Relaxed structures: Fd-3m HfMo2(110) on P63/mcm Ti5Si3(10-10)

1 cell of HfMo2(110) on 1 of Ti5Si3(10-10), with [1-10] along [0001]; the film is strained by −1.3% and −4.2% in the plane and +2.5% along its normal. The learned potential PET-MAD placed the film on the substrate, for up to three pairs of terminations. DFT then relaxed up to 6 Å on each side of the interface, with the rest of the substrate held and the rest of the film rigid, and the same atoms of each slab alone.

The interface (10 Hf, 20 Mo, 12 Si and 20 Ti atoms), relaxed in r2SCAN+rVV10:
62
Lattice="5.1035 0 0 0 7.44 0 0 0 38.4" pbc="T T F"
Si 1.265 2.916 6.883
Si 3.837 4.53 6.883
Ti 3.82 1.917 6.986
Ti 1.281 5.529 6.985
Ti 1.275 0.944 8.465
Ti 3.829 6.496 8.466
Ti 0 3.72 9.034
Ti 2.552 3.721 9.027
Si 3.826 1.449 9.416
Si 1.276 5.991 9.415
Si 1.278 2.254 10.791
Si 3.828 5.185 10.793
Ti 0 0 11.184
Ti 2.552 0 11.183
Ti 3.828 2.79 11.7
Ti 1.276 4.65 11.7
Si 3.827 0.806 13.307
Ti 1.276 1.874 13.335
Ti 3.828 5.565 13.335
Si 1.277 6.634 13.307
Ti 3.827 2.816 14.863
Ti 1.276 4.623 14.862
Ti 2.552 0 15.423
Ti 0 7.439 15.422
Si 1.275 2.281 15.899
Si 3.827 5.157 15.899
Si 3.83 1.481 17.088
Si 1.278 5.957 17.088
Ti 0 3.72 17.813
Ti 2.552 3.718 17.813
Ti 1.277 0.89 18.199
Ti 3.829 6.548 18.199
Mo 3.829 1.874 19.473
Mo 1.277 5.562 19.473
Hf 1.277 2.79 20.761
Hf 3.829 4.647 20.761
Mo 0.001 7.438 20.815
Mo 2.553 7.438 20.815
Mo 3.829 1.857 22.185
Mo 1.277 5.579 22.184
Hf 1.277 0.938 23.537
Mo 0.002 3.718 23.529
Mo 2.553 3.718 23.529
Hf 3.829 6.498 23.537
Mo 3.829 1.859 24.913
Mo 1.278 5.578 24.912
Hf 1.278 2.787 26.277
Hf 3.829 4.65 26.277
Mo 0.002 7.437 26.276
Mo 2.553 7.439 26.277
Mo 3.829 1.871 27.619
Mo 1.276 5.564 27.619
Hf 1.275 0.913 28.974
Mo 0.001 3.717 29.009
Mo 2.554 3.718 29.008
Hf 3.83 6.529 28.975
Mo 3.831 1.834 30.424
Mo 1.282 5.603 30.422
Mo 2.555 0.003 31.647
Hf 1.278 2.719 31.564
Hf 3.833 4.723 31.562
Mo 0.013 0.005 31.656

The slab of P63/mcm Ti5Si3(10-10) alone (12 Si and 20 Ti atoms), relaxed in r2SCAN+rVV10:
32
Lattice="5.1035 0 0 0 7.44 0 0 0 25.6" pbc="T T F"
Si 1.265 2.916 7.262
Si 3.837 4.53 7.263
Ti 3.82 1.917 7.366
Ti 1.281 5.529 7.365
Ti 1.275 0.944 8.845
Ti 3.829 6.496 8.845
Ti 0 3.72 9.414
Ti 2.552 3.721 9.406
Si 3.826 1.449 9.796
Si 1.276 5.991 9.795
Si 1.278 2.254 11.171
Si 3.828 5.185 11.172
Ti 0 0 11.563
Ti 2.552 0 11.562
Ti 3.828 2.79 12.08
Ti 1.276 4.65 12.08
Si 3.826 0.798 13.7
Ti 1.275 1.85 13.685
Ti 3.829 5.59 13.685
Si 1.277 6.642 13.7
Ti 3.824 2.773 15.297
Ti 1.275 4.666 15.295
Ti 2.552 0.002 15.88
Ti 0 7.438 15.877
Si 1.27 2.281 16.158
Si 3.826 5.158 16.158
Si 3.834 1.458 17.718
Si 1.276 5.981 17.715
Ti 0 3.722 17.92
Ti 2.552 3.717 17.915
Ti 1.283 1.018 18.356
Ti 3.826 6.421 18.357

The strained slab of Fd-3m HfMo2(110) alone (10 Hf and 20 Mo atoms), relaxed in r2SCAN+rVV10:
30
Lattice="5.1035 0 0 0 7.44 0 0 0 25.6" pbc="T T F"
Mo 3.831 2.028 6.818
Mo 1.279 5.398 6.817
Mo 0.003 7.433 7.888
Mo 2.554 7.433 7.888
Hf 1.278 2.776 8.015
Hf 3.83 4.652 8.015
Mo 3.83 1.862 9.312
Mo 1.278 5.565 9.312
Hf 1.278 0.914 10.658
Mo 0.002 3.713 10.699
Mo 2.554 3.713 10.699
Hf 3.83 6.513 10.658
Mo 3.829 1.854 12.047
Mo 1.278 5.573 12.047
Hf 1.278 2.782 13.412
Hf 3.829 4.645 13.412
Mo 0.002 7.433 13.411
Mo 2.553 7.434 13.412
Mo 3.829 1.867 14.754
Mo 1.276 5.559 14.753
Hf 1.275 0.908 16.108
Mo 0.001 3.712 16.143
Mo 2.554 3.713 16.142
Hf 3.83 6.524 16.11
Mo 3.831 1.829 17.558
Mo 1.282 5.598 17.556
Hf 1.278 2.714 18.699
Hf 3.833 4.718 18.697
Mo 0.013 0 18.791
Mo 2.555 7.438 18.782

The interface (10 Hf, 20 Mo, 12 Si and 20 Ti atoms), relaxed in r2SCAN+rVV10:
62
Lattice="5.1035 0 0 0 7.44 0 0 0 38.4" pbc="T T F"
Ti 1.276 1.011 6.769
Ti 3.826 6.434 6.768
Ti 0.002 3.72 7.196
Ti 2.549 3.722 7.194
Si 3.829 1.453 7.413
Si 1.275 5.988 7.417
Si 1.278 2.285 8.959
Si 3.829 5.155 8.958
Ti 0 0.001 9.256
Ti 2.552 0 9.255
Ti 3.828 2.781 9.84
Ti 1.276 4.658 9.84
Si 3.828 0.802 11.426
Ti 1.276 1.86 11.426
Ti 3.828 5.58 11.426
Si 1.276 6.638 11.426
Ti 3.826 2.792 13.034
Ti 1.276 4.648 13.034
Ti 0 0 13.572
Ti 2.552 0.001 13.573
Si 1.274 2.257 13.941
Si 3.827 5.183 13.941
Si 3.829 1.469 15.348
Si 1.276 5.972 15.348
Ti 2.551 3.72 15.691
Ti 5.103 3.721 15.693
Ti 1.276 0.904 16.229
Ti 3.828 6.536 16.229
Si 1.277 2.848 17.765
Si 3.825 4.593 17.765
Ti 3.828 1.886 17.923
Ti 1.274 5.555 17.923
Hf 1.276 0.918 19.679
Hf 3.827 6.523 19.679
Mo 2.551 3.721 19.781
Mo 5.103 3.721 19.779
Mo 3.827 1.819 21.009
Mo 1.275 5.622 21.009
Mo -0.001 0.001 22.398
Mo 2.551 0.001 22.398
Hf 1.275 2.783 22.433
Hf 3.827 4.658 22.433
Mo 3.827 1.846 23.8
Mo 1.275 5.596 23.8
Hf 1.275 0.933 25.167
Mo 2.552 3.72 25.166
Mo 5.103 3.722 25.167
Hf 3.827 6.51 25.167
Mo 3.826 1.861 26.534
Mo 1.276 5.58 26.533
Mo 0.002 0.001 27.866
Mo 2.553 0.001 27.867
Hf 1.276 2.793 27.888
Hf 3.827 4.655 27.887
Mo 3.83 1.846 29.224
Mo 1.278 5.598 29.225
Hf 3.833 6.522 30.548
Hf 1.281 0.924 30.553
Mo 0.003 3.718 30.627
Mo 2.554 3.721 30.624
Mo 3.837 1.784 31.771
Mo 1.288 5.651 31.767

The slab of P63/mcm Ti5Si3(10-10) alone (12 Si and 20 Ti atoms), relaxed in r2SCAN+rVV10:
32
Lattice="5.1035 0 0 0 7.44 0 0 0 25.6" pbc="T T F"
Ti 1.276 1.011 7.26
Ti 3.826 6.434 7.26
Ti 0.002 3.72 7.688
Ti 2.549 3.722 7.686
Si 3.829 1.453 7.905
Si 1.275 5.988 7.909
Si 3.829 5.155 9.45
Si 1.278 2.285 9.451
Ti 0 0.001 9.748
Ti 2.552 0 9.746
Ti 3.828 2.781 10.332
Ti 1.276 4.658 10.332
Si 3.828 0.802 11.918
Ti 1.276 1.86 11.918
Ti 3.828 5.58 11.918
Si 1.276 6.638 11.918
Ti 3.827 2.799 13.511
Ti 1.276 4.641 13.511
Ti 0 0 14.054
Ti 2.552 0 14.055
Si 1.274 2.262 14.445
Si 3.829 5.178 14.444
Si 3.829 1.446 15.815
Si 1.275 5.994 15.815
Ti 0 3.72 16.228
Ti 2.552 3.72 16.219
Ti 1.278 0.949 16.761
Ti 3.826 6.491 16.761
Ti 3.837 1.881 18.258
Ti 1.268 5.56 18.259
Si 1.29 2.938 18.376
Si 3.813 4.502 18.376

The strained slab of Fd-3m HfMo2(110) alone (10 Hf and 20 Mo atoms), relaxed in r2SCAN+rVV10:
30
Lattice="5.1035 0 0 0 7.44 0 0 0 25.6" pbc="T T F"
Mo 2.648 3.63 6.736
Mo 0.094 3.817 6.733
Hf 1.261 1.008 6.87
Hf 3.812 6.436 6.87
Mo 3.832 1.864 8.049
Mo 1.279 5.577 8.047
Mo 5.087 0.012 9.446
Hf 1.281 2.812 9.425
Hf 3.833 4.631 9.425
Mo 2.534 7.429 9.447
Mo 3.824 1.863 10.83
Mo 1.273 5.579 10.829
Hf 1.275 0.933 12.193
Mo 2.552 3.72 12.192
Mo 5.103 3.722 12.193
Hf 3.827 6.51 12.193
Mo 3.826 1.861 13.56
Mo 1.276 5.58 13.559
Mo 0.002 0.001 14.892
Mo 2.553 0.002 14.893
Hf 1.276 2.793 14.914
Hf 3.827 4.655 14.913
Mo 3.83 1.846 16.25
Mo 1.278 5.598 16.251
Hf 1.281 0.925 17.579
Hf 3.833 6.522 17.575
Mo 0.003 3.718 17.653
Mo 2.554 3.721 17.65
Mo 3.837 1.785 18.797
Mo 1.288 5.652 18.793

The interface (10 Hf, 20 Mo, 12 Si and 20 Ti atoms), relaxed in r2SCAN+rVV10:
62
Lattice="5.1035 0 0 0 7.44 0 0 0 38.4" pbc="T T F"
Ti 1.276 1.011 6.963
Ti 3.826 6.434 6.963
Ti 0.002 3.72 7.391
Ti 2.549 3.722 7.389
Si 3.829 1.453 7.608
Si 1.275 5.988 7.612
Si 1.278 2.285 9.154
Si 3.829 5.155 9.153
Ti 2.552 0 9.45
Ti 0 0.001 9.451
Ti 3.828 2.781 10.035
Ti 1.276 4.658 10.035
Si 3.828 0.802 11.621
Ti 1.276 1.86 11.621
Ti 3.828 5.58 11.621
Si 1.276 6.638 11.621
Ti 3.841 2.786 13.208
Ti 1.278 4.654 13.22
Ti 5.098 0.026 13.74
Ti 2.556 0.015 13.762
Si 3.839 5.12 14.107
Si 1.298 2.297 14.198
Si 3.846 1.517 15.534
Si 1.231 5.988 15.499
Ti 0.003 3.726 16.023
Ti 2.567 3.778 16.116
Ti 3.78 6.521 16.17
Ti 1.331 0.963 16.509
Ti 0.551 5.883 17.979
Ti 3.929 1.645 18.118
Si 1.273 3.214 18.362
Si 3.001 6.593 18.488
Mo 3.871 4.315 19.008
Mo 1.38 0.734 19.347
Mo 0.132 2.602 20.686
Mo 2.715 2.611 20.674
Hf 1.476 5.345 20.665
Hf 4.069 7.262 20.788
Mo 4.021 4.444 22.01
Mo 1.482 0.722 22.055
Hf 4.023 1.665 23.43
Hf 1.472 3.517 23.403
Mo 0.194 6.288 23.41
Mo 2.75 6.299 23.41
Mo 1.469 0.723 24.792
Mo 4.019 4.444 24.792
Mo 0.193 2.582 26.156
Mo 2.744 2.584 26.157
Hf 1.468 5.372 26.157
Hf 4.019 7.235 26.157
Mo 1.467 0.709 27.499
Mo 4.019 4.456 27.499
Hf 4.021 1.674 28.855
Hf 1.466 3.498 28.854
Mo 0.192 6.302 28.888
Mo 2.745 6.303 28.887
Mo 1.473 0.748 30.302
Mo 4.022 4.419 30.303
Hf 1.469 5.304 31.444
Hf 4.024 7.308 31.442
Mo 0.204 2.59 31.536
Mo 2.746 2.588 31.527
